Relaxed structures from a DFT study of the Al vacancy at the 1/2⟨110⟩ 60° dislocation in Al (Fm-3m)

They can include metastable forms and reference structures, such as a clean host or a free molecule. Learned potentials proposed many of the starting structures, and made any amorphous part.

The defect in the dipole's cell (Al629), relaxed in PBEsol with the first 429 atoms held:
629
Lattice="43.3893 0 -0.7098 1.2841 27.7781 0.7352 0 0 8.5178" pbc="T T T"
Al 25.912 0.876 -0.267
Al 20.826 1.059 -0.305
Al 22.583 3.271 -0.233
Al 24.313 5.518 -0.17
Al 21.109 7.94 -0.125
Al 22.811 10.21 -0.08
Al 24.48 12.485 -0.044
Al 26.127 14.764 -0.018
Al 29.335 19.42 0.063
Al 27.115 21.808 0.186
Al 3.698 10.674 0.251
Al 32.484 21.824 0.323
Al 28.861 24.051 0.342
Al 23.665 24.211 0.286
Al 25.457 26.413 0.371
Al 30.59 26.328 0.469
Al 34.118 24.101 0.629
Al 2.873 1.386 0.794
Al 4.491 3.717 0.83
Al 37.713 21.954 0.808
Al 39.265 24.295 0.781
Al 44.328 24.488 0.819
Al 41.233 19.77 0.943
Al 42.745 22.14 0.854
Al 8.019 1.49 0.991
Al 23.372 0.953 1.127
Al 18.273 1.177 1.109
Al 13.153 1.408 1.09
Al 9.747 3.768 1.118
Al 6.125 5.994 1.135
Al 36.403 19.545 1.119
Al 25.104 3.194 1.203
Al 20.053 3.373 1.179
Al 14.944 3.61 1.175
Al 21.814 5.596 1.242
Al 16.768 5.804 1.251
Al 11.492 6.012 1.274
Al 23.559 7.853 1.292
Al 18.676 8.045 1.302
Al 13.914 8.303 1.338
Al 9.278 8.399 1.398
Al 20.391 10.314 1.353
Al 15.6 10.571 1.396
Al 22.07 12.585 1.393
Al 17.28 12.84 1.433
Al 23.725 14.857 1.426
Al 31.666 19.453 1.421
Al 10.841 10.766 1.463
Al 12.485 13.056 1.479
Al 18.94 15.113 1.468
Al 14.131 15.335 1.505
Al 9.285 15.421 1.545
Al 25.39 17.122 1.455
Al 20.624 17.385 1.509
Al 15.8 17.611 1.541
Al 27.021 19.411 1.516
Al 2.543 26.828 1.519
Al 4.59 8.361 1.597
Al 6.091 10.733 1.584
Al 7.673 13.087 1.55
Al 4.438 15.35 1.617
Al 1.169 17.57 1.647
Al 6.042 17.709 1.586
Al 10.927 17.733 1.557
Al 22.338 19.655 1.564
Al 2.744 19.945 1.594
Al 17.502 19.881 1.586
Al 12.593 20.028 1.586
Al 7.667 20.05 1.58
Al 29.827 21.796 1.633
Al 24.432 21.901 1.617
Al 19.306 22.127 1.638
Al 4.342 22.299 1.57
Al 14.298 22.302 1.631
Al 9.317 22.37 1.6
Al 5.97 24.639 1.578
Al 7.621 26.969 1.622
Al 2.851 12.971 1.67
Al 26.252 24.1 1.717
Al 21.102 24.333 1.704
Al 16.026 24.549 1.694
Al 10.992 24.67 1.651
Al 12.698 26.944 1.728
Al 28.019 26.343 1.823
Al 22.895 26.523 1.777
Al 17.784 26.762 1.766
Al 31.489 24.067 1.857
Al 35.144 21.873 2.079
Al 36.709 24.197 2.152
Al 41.802 24.394 2.223
Al 5.437 1.463 2.298
Al 43.678 19.864 2.326
Al 40.24 22.048 2.268
Al 7.12 3.751 2.441
Al 42.132 17.473 2.403
Al 38.805 19.665 2.425
Al 20.826 1.059 2.534
Al 15.714 1.298 2.523
Al 10.59 1.477 2.476
Al 25.912 0.876 2.572
Al 22.583 3.271 2.606
Al 17.508 3.488 2.596
Al 12.357 3.721 2.583
Al 24.312 5.518 2.669
Al 19.304 5.694 2.663
Al 14.176 5.92 2.684
Al 8.78 6.023 2.666
Al 21.109 7.94 2.714
Al 16.274 8.166 2.736
Al 34.022 19.457 2.706
Al 11.592 8.408 2.785
Al 22.811 10.21 2.76
Al 17.988 10.436 2.791
Al 13.221 10.698 2.846
Al 24.48 12.485 2.796
Al 19.672 12.708 2.832
Al 26.127 14.764 2.822
Al 27.771 17.053 2.838
Al 6.946 8.365 2.88
Al 8.466 10.761 2.934
Al 14.886 12.964 2.875
Al 10.078 13.096 2.929
Al 21.332 14.981 2.868
Al 16.541 15.235 2.907
Al 11.711 15.399 2.942
Al 23.012 17.25 2.905
Al 18.22 17.507 2.947
Al 29.335 19.42 2.902
Al 5.264 13.044 3.023
Al 6.861 15.402 2.995
Al 3.602 17.651 3.031
Al 8.484 17.739 2.988
Al 13.367 17.689 2.969
Al 24.698 19.518 2.963
Al 19.935 19.776 2.998
Al 5.204 20.01 3.003
Al 15.051 19.967 3.008
Al 10.131 20.057 3.002
Al 27.115 21.808 3.026
Al 1.852 22.226 2.984
Al 6.83 22.35 3.002
Al 11.806 22.353 3.037
Al 3.457 24.572 2.968
Al 8.481 24.676 3.034
Al 5.082 26.911 2.983
Al 3.698 10.674 3.091
Al 2.017 15.271 3.087
Al 21.842 22.017 3.05
Al 16.796 22.224 3.058
Al 23.665 24.211 3.125
Al 18.557 24.448 3.121
Al 13.506 24.626 3.097
Al 10.161 26.978 3.105
Al 32.484 21.824 3.162
Al 28.861 24.051 3.181
Al 25.457 26.413 3.21
Al 20.337 26.644 3.191
Al 15.237 26.868 3.173
Al 30.59 26.328 3.308
Al 34.118 24.101 3.468
Al 2.873 1.386 3.633
Al 37.713 21.954 3.647
Al 39.265 24.295 3.62
Al 4.491 3.717 3.669
Al 42.745 22.14 3.694
Al 44.328 24.488 3.658
Al 8.019 1.49 3.83
Al 41.233 19.77 3.782
Al 18.273 1.177 3.948
Al 13.153 1.408 3.929
Al 23.372 0.953 3.966
Al 25.104 3.194 4.042
Al 20.053 3.373 4.018
Al 14.944 3.61 4.014
Al 9.747 3.768 3.958
Al 6.125 5.994 3.974
Al 36.403 19.545 3.958
Al 21.814 5.596 4.082
Al 16.768 5.804 4.09
Al 11.492 6.012 4.114
Al 23.559 7.853 4.131
Al 18.676 8.045 4.142
Al 13.914 8.303 4.177
Al 9.278 8.399 4.238
Al 20.391 10.314 4.192
Al 15.6 10.571 4.235
Al 22.07 12.585 4.233
Al 10.841 10.766 4.302
Al 17.28 12.84 4.272
Al 12.485 13.056 4.318
Al 23.725 14.857 4.265
Al 18.94 15.113 4.308
Al 14.131 15.335 4.344
Al 25.39 17.122 4.294
Al 20.624 17.385 4.349
Al 31.666 19.453 4.26
Al 4.59 8.361 4.436
Al 6.091 10.733 4.423
Al 7.673 13.087 4.389
Al 9.285 15.421 4.384
Al 15.8 17.611 4.38
Al 6.042 17.709 4.425
Al 10.927 17.733 4.397
Al 27.021 19.411 4.355
Al 22.338 19.655 4.403
Al 2.744 19.945 4.433
Al 17.502 19.881 4.426
Al 12.593 20.028 4.425
Al 7.667 20.05 4.419
Al 4.342 22.299 4.409
Al 9.317 22.37 4.44
Al 5.97 24.639 4.417
Al 2.543 26.828 4.358
Al 2.851 12.971 4.509
Al 4.438 15.35 4.456
Al 1.169 17.57 4.487
Al 29.827 21.796 4.472
Al 24.432 21.901 4.456
Al 19.306 22.127 4.477
Al 14.298 22.302 4.47
Al 21.102 24.333 4.543
Al 16.026 24.549 4.533
Al 10.992 24.67 4.49
Al 7.621 26.969 4.461
Al 26.252 24.1 4.556
Al 22.895 26.523 4.617
Al 17.784 26.762 4.605
Al 12.698 26.944 4.567
Al 31.489 24.067 4.696
Al 28.019 26.343 4.662
Al 35.144 21.873 4.918
Al 36.709 24.197 4.991
Al 5.437 1.463 5.137
Al 40.24 22.048 5.107
Al 41.802 24.394 5.062
Al 42.132 17.473 5.243
Al 43.678 19.864 5.165
Al 10.59 1.477 5.316
Al 7.12 3.751 5.281
Al 38.805 19.665 5.265
Al 25.912 0.876 5.411
Al 20.826 1.059 5.374
Al 15.714 1.298 5.362
Al 22.583 3.271 5.445
Al 17.508 3.488 5.436
Al 12.357 3.721 5.422
Al 24.312 5.518 5.508
Al 19.304 5.694 5.502
Al 14.176 5.92 5.523
Al 8.78 6.023 5.506
Al 34.022 19.457 5.545
Al 21.109 7.94 5.553
Al 16.274 8.166 5.576
Al 11.592 8.408 5.624
Al 22.811 10.21 5.599
Al 17.988 10.436 5.63
Al 24.48 12.485 5.635
Al 6.946 8.365 5.72
Al 13.221 10.698 5.685
Al 19.672 12.708 5.671
Al 14.886 12.964 5.714
Al 26.127 14.764 5.661
Al 21.332 14.981 5.707
Al 16.541 15.235 5.746
Al 27.771 17.053 5.677
Al 23.012 17.25 5.744
Al 29.335 19.42 5.742
Al 8.466 10.761 5.773
Al 10.078 13.096 5.768
Al 6.861 15.402 5.835
Al 11.711 15.399 5.781
Al 18.22 17.507 5.787
Al 8.484 17.739 5.827
Al 13.367 17.689 5.809
Al 24.698 19.518 5.802
Al 19.935 19.776 5.837
Al 5.204 20.01 5.842
Al 15.051 19.967 5.847
Al 10.131 20.057 5.841
Al 1.852 22.226 5.823
Al 6.83 22.35 5.841
Al 3.457 24.572 5.807
Al 5.082 26.911 5.823
Al 3.698 10.674 5.93
Al 5.264 13.044 5.863
Al 2.017 15.271 5.926
Al 3.602 17.651 5.871
Al 27.115 21.808 5.865
Al 21.842 22.017 5.889
Al 16.796 22.224 5.897
Al 11.806 22.353 5.877
Al 13.506 24.626 5.936
Al 8.481 24.676 5.873
Al 10.161 26.978 5.945
Al 32.484 21.824 6.002
Al 28.861 24.051 6.02
Al 23.665 24.211 5.965
Al 18.557 24.448 5.96
Al 25.457 26.413 6.049
Al 20.337 26.644 6.031
Al 15.237 26.868 6.012
Al 30.59 26.328 6.147
Al 34.118 24.101 6.307
Al 2.873 1.386 6.472
Al 4.491 3.717 6.508
Al 37.713 21.954 6.486
Al 42.745 22.14 6.533
Al 39.265 24.295 6.459
Al 44.328 24.488 6.497
Al 41.233 19.77 6.622
Al 8.019 1.49 6.669
Al 23.372 0.953 6.806
Al 18.273 1.177 6.787
Al 13.153 1.408 6.769
Al 9.747 3.768 6.797
Al 6.125 5.994 6.814
Al 36.403 19.545 6.797
Al 25.104 3.194 6.882
Al 20.053 3.373 6.858
Al 14.944 3.61 6.853
Al 21.814 5.596 6.921
Al 16.768 5.804 6.929
Al 11.493 6.012 6.953
Al 23.559 7.853 6.971
Al 18.676 8.045 6.981
Al 13.914 8.303 7.016
Al 20.391 10.314 7.032
Al 9.278 8.399 7.077
Al 15.6 10.571 7.074
Al 10.841 10.766 7.142
Al 22.07 12.585 7.072
Al 17.28 12.84 7.112
Al 23.725 14.857 7.105
Al 18.94 15.113 7.147
Al 25.39 17.122 7.134
Al 31.666 19.453 7.1
Al 7.673 13.087 7.228
Al 12.485 13.056 7.157
Al 14.131 15.335 7.183
Al 9.285 15.421 7.223
Al 20.624 17.385 7.188
Al 15.8 17.611 7.219
Al 10.927 17.733 7.236
Al 27.021 19.411 7.194
Al 22.338 19.655 7.243
Al 4.342 22.299 7.248
Al 2.543 26.828 7.197
Al 4.59 8.361 7.275
Al 6.091 10.733 7.262
Al 2.851 12.971 7.348
Al 4.438 15.35 7.295
Al 1.169 17.57 7.326
Al 6.042 17.709 7.265
Al 2.744 19.945 7.273
Al 17.502 19.881 7.265
Al 12.593 20.028 7.264
Al 7.667 20.05 7.258
Al 29.827 21.796 7.312
Al 24.432 21.901 7.295
Al 19.306 22.127 7.316
Al 14.298 22.302 7.31
Al 9.317 22.37 7.279
Al 5.97 24.639 7.256
Al 10.992 24.67 7.33
Al 7.621 26.969 7.301
Al 26.252 24.1 7.396
Al 21.102 24.333 7.382
Al 16.026 24.549 7.372
Al 17.784 26.762 7.445
Al 12.698 26.944 7.406
Al 31.489 24.067 7.536
Al 28.019 26.343 7.502
Al 22.895 26.523 7.456
Al 35.144 21.873 7.758
Al 36.709 24.197 7.831
Al 40.24 22.048 7.947
Al 41.802 24.394 7.901
Al 5.437 1.463 7.977
Al 43.678 19.864 8.005
Al 7.12 3.751 8.12
Al 42.132 17.473 8.082
Al 38.805 19.665 8.104
Al 15.714 1.298 8.202
Al 10.59 1.477 8.155
Al 17.508 3.488 8.275
Al 12.357 3.721 8.262
Al 19.304 5.694 8.341
Al 8.78 6.023 8.345
Al 14.176 5.92 8.362
Al 16.274 8.166 8.415
Al 34.022 19.457 8.385
Al 11.592 8.408 8.464
Al 17.988 10.436 8.47
Al 13.221 10.698 8.524
Al 19.672 12.708 8.511
Al 21.332 14.981 8.546
Al 27.771 17.053 8.516
Al 6.946 8.365 8.559
Al 8.466 10.761 8.613
Al 14.886 12.964 8.553
Al 10.078 13.096 8.607
Al 16.541 15.235 8.586
Al 11.711 15.399 8.621
Al 23.012 17.25 8.583
Al 18.22 17.507 8.626
Al 13.367 17.689 8.648
Al 24.698 19.518 8.641
Al 3.457 24.572 8.647
Al 5.264 13.044 8.702
Al 6.861 15.402 8.674
Al 3.602 17.651 8.71
Al 8.484 17.739 8.667
Al 19.935 19.776 8.677
Al 5.204 20.01 8.681
Al 15.051 19.967 8.687
Al 10.131 20.057 8.68
Al 21.842 22.017 8.728
Al 1.852 22.226 8.663
Al 16.796 22.224 8.737
Al 6.83 22.35 8.681
Al 11.806 22.353 8.716
Al 8.481 24.676 8.713
Al 5.082 26.911 8.662
Al 2.017 15.271 8.766
Al 18.557 24.448 8.8
Al 13.506 24.626 8.776
Al 10.161 26.978 8.784
Al 20.337 26.644 8.87
Al 15.237 26.868 8.852
Al 42.28 10.449 -0.295
Al 39.009 12.644 -0.264
Al 30.991 0.851 -0.162
Al 27.62 3.151 -0.191
Al 35.866 7.87 -0.158
Al 40.746 8.046 -0.204
Al 37.441 10.244 -0.192
Al 34.18 12.447 -0.167
Al 36.069 0.995 -0.058
Al 32.641 3.18 -0.116
Al 37.664 3.345 -0.074
Al 29.298 5.452 -0.14
Al 34.269 5.52 -0.108
Al 39.252 5.677 -0.11
Al 26.021 7.793 -0.124
Al 30.962 7.771 -0.124
Al 27.686 10.086 -0.096
Al 32.572 10.108 -0.131
Al 29.328 12.396 -0.083
Al 30.941 14.73 -0.089
Al 41.152 1.189 -0.003
Al 42.732 3.523 -0.031
Al 2.208 8.271 0.343
Al 0.895 5.864 0.651
Al 35.738 26.434 0.667
Al 40.843 26.634 0.754
Al 42.991 15.171 1.013
Al 39.717 17.364 1.042
Al 41.421 12.755 1.093
Al 38.17 14.948 1.14
Al 28.45 0.842 1.194
Al 43.187 8.152 1.161
Al 39.867 10.345 1.183
Al 36.594 12.546 1.21
Al 34.915 17.141 1.21
Al 33.529 0.907 1.318
Al 30.13 3.144 1.267
Al 35.151 3.247 1.333
Al 26.807 5.467 1.264
Al 31.782 5.468 1.3
Al 36.754 5.596 1.319
Al 41.754 5.772 1.321
Al 28.489 7.763 1.3
Al 33.412 7.805 1.299
Al 38.318 7.956 1.257
Al 25.245 10.131 1.331
Al 30.132 10.076 1.312
Al 35.013 10.163 1.263
Al 31.756 12.413 1.304
Al 33.352 14.764 1.276
Al 38.604 1.095 1.393
Al 40.19 3.426 1.366
Al 26.901 12.42 1.359
Al 28.534 14.723 1.372
Al 30.146 17.058 1.367
Al 1.298 10.568 1.761
Al 33.174 26.357 2.003
Al 1.9 3.62 2.146
Al 38.295 26.531 2.142
Al 0.314 1.288 2.158
Al 3.464 5.944 2.215
Al 43.39 26.732 2.198
Al 43.829 12.867 2.449
Al 42.281 10.45 2.546
Al 40.579 15.06 2.495
Al 37.313 17.246 2.538
Al 27.621 3.151 2.65
Al 40.753 8.046 2.649
Al 37.442 10.246 2.649
Al 39.009 12.646 2.574
Al 35.759 14.842 2.631
Al 30.991 0.851 2.679
Al 32.641 3.181 2.723
Al 29.299 5.452 2.702
Al 34.271 5.523 2.733
Al 39.253 5.679 2.74
Al 26.02 7.792 2.714
Al 30.964 7.771 2.728
Al 35.869 7.874 2.726
Al 27.686 10.086 2.743
Al 32.572 10.108 2.719
Al 34.179 12.451 2.687
Al 32.522 17.082 2.715
Al 36.068 0.995 2.783
Al 41.153 1.189 2.836
Al 37.661 3.352 2.781
Al 42.733 3.523 2.807
Al 29.328 12.397 2.754
Al 30.941 14.731 2.75
Al 2.206 8.271 3.181
Al 0.895 5.864 3.489
Al 35.738 26.434 3.507
Al 40.843 26.633 3.592
Al 41.418 12.755 3.935
Al 42.991 15.171 3.853
Al 39.718 17.364 3.883
Al 28.45 0.842 4.034
Al 43.19 8.151 4.002
Al 39.867 10.343 4.023
Al 38.17 14.946 3.981
Al 34.914 17.142 4.05
Al 30.134 3.146 4.108
Al 26.805 5.467 4.102
Al 31.79 5.472 4.14
Al 28.486 7.764 4.139
Al 38.284 7.954 4.115
Al 35.025 10.127 4.123
Al 31.749 12.416 4.144
Al 36.594 12.542 4.051
Al 33.35 14.768 4.115
Al 33.53 0.911 4.158
Al 38.605 1.092 4.23
Al 35.155 3.253 4.174
Al 40.198 3.424 4.206
Al 36.737 5.648 4.186
Al 41.76 5.767 4.159
Al 33.464 7.811 4.164
Al 25.245 10.131 4.171
Al 30.128 10.082 4.152
Al 26.9 12.421 4.198
Al 28.534 14.723 4.211
Al 30.147 17.057 4.206
Al 1.298 10.568 4.601
Al 33.175 26.355 4.841
Al 0.315 1.288 4.998
Al 1.9 3.62 4.985
Al 38.295 26.53 4.979
Al 43.389 26.733 5.037
Al 3.463 5.945 5.054
Al 43.829 12.868 5.288
Al 40.578 15.057 5.334
Al 42.284 10.452 5.384
Al 39.001 12.632 5.414
Al 37.314 17.246 5.378
Al 30.994 0.854 5.517
Al 27.619 3.15 5.489
Al 29.294 5.449 5.54
Al 40.76 8.044 5.482
Al 37.421 10.211 5.487
Al 34.175 12.459 5.52
Al 35.76 14.848 5.469
Al 36.067 0.989 5.621
Al 32.655 3.197 5.563
Al 37.669 3.338 5.611
Al 42.732 3.522 5.646
Al 34.301 5.559 5.573
Al 39.249 5.68 5.574
Al 26.02 7.792 5.554
Al 30.954 7.773 5.561
Al 27.685 10.087 5.583
Al 32.574 10.106 5.554
Al 29.328 12.397 5.594
Al 30.939 14.731 5.59
Al 32.523 17.083 5.556
Al 41.155 1.187 5.676
Al 2.207 8.271 6.021
Al 0.896 5.863 6.328
Al 35.736 26.433 6.344
Al 40.843 26.633 6.432
Al 42.991 15.171 6.692
Al 39.717 17.365 6.722
Al 43.191 8.152 6.841
Al 41.417 12.753 6.771
Al 38.169 14.945 6.818
Al 28.45 0.842 6.873
Al 30.134 3.145 6.943
Al 26.806 5.467 6.942
Al 38.263 7.951 6.909
Al 35.03 10.11 6.914
Al 39.862 10.34 6.861
Al 36.593 12.54 6.888
Al 34.914 17.143 6.89
Al 33.528 0.91 6.993
Al 35.153 3.249 7.01
Al 40.198 3.423 7.044
Al 31.786 5.471 6.977
Al 36.741 5.627 6.976
Al 41.76 5.768 6.999
Al 28.486 7.763 6.978
Al 33.452 7.809 6.959
Al 25.246 10.13 7.01
Al 30.128 10.081 6.991
Al 26.901 12.42 7.037
Al 31.75 12.417 6.982
Al 33.35 14.769 6.955
Al 30.147 17.056 7.045
Al 38.606 1.092 7.071
Al 28.534 14.723 7.051
Al 1.299 10.569 7.44
Al 33.172 26.355 7.68
Al 0.314 1.288 7.837
Al 1.901 3.619 7.824
Al 38.296 26.531 7.82
Al 3.463 5.945 7.893
Al 43.388 26.732 7.876
Al 43.828 12.867 8.126
Al 40.579 15.06 8.172
Al 37.313 17.246 8.215
Al 35.759 14.842 8.307
Al 32.522 17.083 8.396

The defect in the perfect supercell (Al242), relaxed in PBEsol with the first 36 atoms held:
242
Lattice="22.1298 0 1.4196 12.2943 20.8642 1.4196 0 0 8.5178" pbc="T T T"
Al 7.377 6.955 1.42
Al 9.016 9.273 1.42
Al 8.196 4.637 2.839
Al 9.836 6.955 2.839
Al 6.557 9.273 2.839
Al 11.475 9.273 2.839
Al 18.032 11.591 2.839
Al 22.949 11.591 2.839
Al 19.671 13.91 2.839
Al 21.31 16.228 2.839
Al 7.377 6.955 4.259
Al 9.016 9.273 4.259
Al 20.491 11.591 4.259
Al 22.13 13.91 4.259
Al 8.196 4.637 5.679
Al 9.836 6.955 5.679
Al 6.557 9.273 5.679
Al 11.475 9.273 5.679
Al 18.032 11.591 5.679
Al 22.949 11.591 5.679
Al 19.671 13.91 5.679
Al 21.31 16.228 5.679
Al 7.377 6.955 7.098
Al 9.016 9.273 7.098
Al 20.491 11.591 7.098
Al 22.13 13.91 7.098
Al 8.196 4.637 8.518
Al 9.836 6.955 8.518
Al 6.557 9.273 8.518
Al 11.475 9.273 8.518
Al 18.032 11.591 8.518
Al 22.949 11.591 8.518
Al 19.671 13.91 8.518
Al 21.31 16.228 8.518
Al 20.491 11.591 9.937
Al 22.13 13.91 9.937
Al 2.438 0.004 1.412
Al 7.374 0 1.42
Al 4.091 2.318 1.42
Al 9.016 2.319 1.42
Al 13.933 2.317 1.418
Al 18.873 2.268 1.4
Al 5.735 4.635 1.419
Al 10.655 4.635 1.419
Al 15.571 4.635 1.42
Al 17.214 6.949 1.419
Al 12.294 6.954 1.42
Al 13.935 9.273 1.42
Al 10.654 11.593 1.421
Al 15.572 11.592 1.42
Al 12.293 13.916 1.419
Al 13.936 16.23 1.42
Al 4.908 0.004 2.84
Al 9.837 0 2.84
Al 19.67 0 2.815
Al 1.636 2.325 2.84
Al 6.556 2.319 2.84
Al 11.474 2.314 2.839
Al 16.397 2.314 2.836
Al 21.31 2.319 2.841
Al 3.277 4.638 2.84
Al 13.117 4.635 2.84
Al 18.039 4.615 2.833
Al 22.951 4.635 2.841
Al 19.672 6.947 2.84
Al 4.915 6.956 2.84
Al 14.754 6.954 2.841
Al 24.589 6.956 2.839
Al 16.395 9.269 2.841
Al 21.313 9.268 2.839
Al 26.228 9.273 2.839
Al 8.195 11.595 2.839
Al 13.112 11.594 2.841
Al 27.864 11.592 2.839
Al 9.833 13.917 2.839
Al 14.752 13.911 2.84
Al 24.59 13.908 2.839
Al 29.504 13.914 2.837
Al 11.468 16.249 2.832
Al 16.391 16.232 2.839
Al 26.233 16.229 2.837
Al 31.142 16.236 2.838
Al 18.031 18.549 2.839
Al 22.949 18.546 2.84
Al 27.873 18.546 2.838
Al 13.11 18.55 2.837
Al 32.763 18.596 2.817
Al 24.594 20.86 2.839
Al 29.558 20.859 2.816
Al 2.437 0.005 4.268
Al 7.375 0.001 4.258
Al 22.123 0.006 4.26
Al 4.092 2.319 4.26
Al 9.016 2.319 4.259
Al 13.939 2.313 4.26
Al 18.858 2.313 4.26
Al 5.734 4.635 4.259
Al 10.654 4.636 4.261
Al 15.578 4.629 4.258
Al 20.494 4.635 4.26
Al 17.215 6.944 4.26
Al 12.297 6.955 4.259
Al 22.133 6.954 4.258
Al 13.932 9.274 4.26
Al 18.853 9.271 4.26
Al 23.772 9.274 4.258
Al 10.654 11.593 4.258
Al 15.575 11.591 4.258
Al 25.408 11.59 4.259
Al 12.292 13.919 4.259
Al 17.21 13.909 4.259
Al 27.046 13.91 4.257
Al 13.928 16.235 4.26
Al 18.852 16.229 4.257
Al 23.772 16.229 4.259
Al 28.684 16.23 4.258
Al 20.49 18.546 4.259
Al 25.414 18.546 4.258
Al 30.326 18.547 4.257
Al 15.567 18.552 4.258
Al 27.069 20.859 4.25
Al 4.912 0.004 5.679
Al 9.838 0 5.678
Al 19.672 0 5.703
Al 1.633 2.318 5.679
Al 6.557 2.319 5.678
Al 11.476 2.316 5.679
Al 16.396 2.314 5.681
Al 21.311 2.317 5.681
Al 3.273 4.636 5.68
Al 13.116 4.632 5.679
Al 18.039 4.615 5.686
Al 22.952 4.635 5.68
Al 19.673 6.947 5.679
Al 4.916 6.956 5.679
Al 14.755 6.953 5.678
Al 24.59 6.955 5.681
Al 16.395 9.27 5.677
Al 21.312 9.268 5.679
Al 26.228 9.274 5.678
Al 8.193 11.596 5.679
Al 13.112 11.595 5.677
Al 27.864 11.591 5.679
Al 9.834 13.916 5.678
Al 14.753 13.91 5.677
Al 24.591 13.909 5.678
Al 29.503 13.91 5.679
Al 11.468 16.249 5.685
Al 16.39 16.229 5.678
Al 26.23 16.227 5.678
Al 31.143 16.23 5.677
Al 13.11 18.55 5.682
Al 22.951 18.546 5.678
Al 27.87 18.539 5.678
Al 18.033 18.55 5.679
Al 32.778 18.551 5.678
Al 24.599 20.861 5.679
Al 29.513 20.858 5.678
Al 2.448 0 7.099
Al 7.375 0 7.099
Al 22.079 0.004 7.122
Al 4.098 2.318 7.099
Al 9.016 2.32 7.098
Al 13.934 2.317 7.099
Al 18.874 2.268 7.121
Al 5.737 4.637 7.099
Al 10.655 4.636 7.098
Al 15.571 4.634 7.098
Al 20.494 4.628 7.099
Al 17.214 6.948 7.099
Al 22.132 6.95 7.101
Al 12.294 6.954 7.099
Al 13.935 9.272 7.098
Al 18.853 9.271 7.097
Al 23.772 9.272 7.099
Al 10.654 11.593 7.098
Al 15.572 11.591 7.098
Al 25.408 11.591 7.099
Al 12.293 13.915 7.099
Al 17.213 13.911 7.098
Al 27.047 13.908 7.098
Al 13.936 16.229 7.098
Al 18.851 16.229 7.1
Al 23.772 16.229 7.099
Al 28.685 16.229 7.097
Al 15.573 18.547 7.1
Al 20.49 18.546 7.098
Al 25.415 18.546 7.098
Al 30.326 18.545 7.097
Al 27.068 20.86 7.106
Al 4.911 0.003 8.518
Al 9.836 0 8.518
Al 14.764 0 8.517
Al 1.634 2.317 8.52
Al 6.556 2.319 8.519
Al 11.475 2.316 8.518
Al 16.395 2.312 8.518
Al 21.285 2.277 8.519
Al 3.274 4.636 8.519
Al 13.114 4.633 8.518
Al 18.033 4.626 8.518
Al 22.941 4.619 8.52
Al 4.917 6.956 8.519
Al 14.752 6.953 8.518
Al 19.673 6.954 8.518
Al 24.587 6.952 8.52
Al 16.394 9.27 8.518
Al 21.313 9.269 8.518
Al 26.228 9.273 8.52
Al 8.194 11.594 8.518
Al 13.113 11.594 8.518
Al 27.864 11.592 8.517
Al 9.834 13.91 8.518
Al 14.755 13.911 8.518
Al 24.59 13.908 8.517
Al 29.505 13.915 8.517
Al 11.474 16.238 8.517
Al 16.392 16.231 8.518
Al 26.232 16.228 8.517
Al 31.142 16.235 8.517
Al 18.031 18.549 8.518
Al 22.95 18.545 8.517
Al 27.872 18.547 8.516
Al 13.112 18.552 8.518
Al 32.764 18.596 8.538
Al 24.595 20.862 8.517
Al 29.556 20.859 8.539
Al 22.081 0.005 9.916
Al 20.494 4.629 9.938
Al 22.132 6.949 9.938
Al 18.852 9.271 9.938
Al 23.772 9.272 9.938
Al 25.408 11.591 9.936
Al 17.213 13.91 9.937
Al 27.049 13.912 9.936
Al 18.851 16.229 9.937
Al 23.769 16.228 9.937
Al 28.696 16.245 9.936
Al 15.573 18.547 9.936
Al 20.49 18.545 9.938
Al 25.409 18.547 9.937
Al 30.352 18.587 9.936
